Crystal record: V5CoPb2 (P-4m2)

V5CoPb2 was built from V5RhSi2 (P-4m2; itself a constructed crystal) by replacing Rh by Co, then replacing Si by Pb.

How was it computed?
The geometry is from r2SCAN (VASP, 500 eV cutoff) under symmetry constraints. Values from PBEsol (VASP) and the machine-learned potential MACE-MPA-0 follow a separate relaxation.

Computing times, on virtual CPUs of a shared Intel Xeon server
Method | k-points | One run
r2SCAN (VASP) | 8×8×8 | not given
r2SCAN (GPAW) | 8×8×8 | 5.4 min on 8 CPUs
PBEsol (VASP) | 8×8×8 | not given
r2SCAN-L (VASP) | 8×8×8 | not given
MACE-MPA-0 | n/a | under 1 s on 1 CPU
One run is the wall time to compute the 8-atom cell from scratch, at fixed geometry with those k-points, plus any analysis of its bands, orbitals and charges, which differs between methods.

The properties listed below are for a state with no moment on Co. The density of states is a broadened average over interpolated bands, and can be 20% or more from the value at the Fermi level itself. A review of the runs doubts the density of states, as the average over energy may be far from the value at the Fermi level itself, and can even change the other way.

Where are the atoms?
data_V5CoPb2
_symmetry_space_group_name_H-M 'P-4m2'
_symmetry_Int_Tables_number 115
_cell_length_a 4.927
_cell_length_b 4.927
_cell_length_c 4.998
_cell_angle_alpha 90
_cell_angle_beta 90
_cell_angle_gamma 90
loop_
_atom_site_label
_atom_site_fract_x
_atom_site_fract_y
_atom_site_fract_z
Pb1 0.5 0 0.2767
V1 0 0 0
V2 0.2464 0.5 0.2255
Co1 0 0 0.5

What does the calculation predict?
Formation energy (eV/atom): r2SCAN gives 0.248, PBEsol gives 0.218, MACE-MPA-0 gives 0.266
Volume per atom (Å³): r2SCAN gives 15.17, PBEsol gives 14.84, MACE-MPA-0 gives 15.27
Bulk modulus (GPa): MACE-MPA-0 gives 125
Density of states at E_F (states/eV per atom): r2SCAN gives 0.86, PBEsol gives 0.93

It has no band gap in r2SCAN, and the states at the Fermi level are mainly V d and Co d.

What is known of its stability?
At 0 K, MACE-MPA-0 finds it unstable, with imaginary vibration in a supercell of 64 atoms (down to 33i cm⁻¹). In r2SCAN it is unstable against its elements.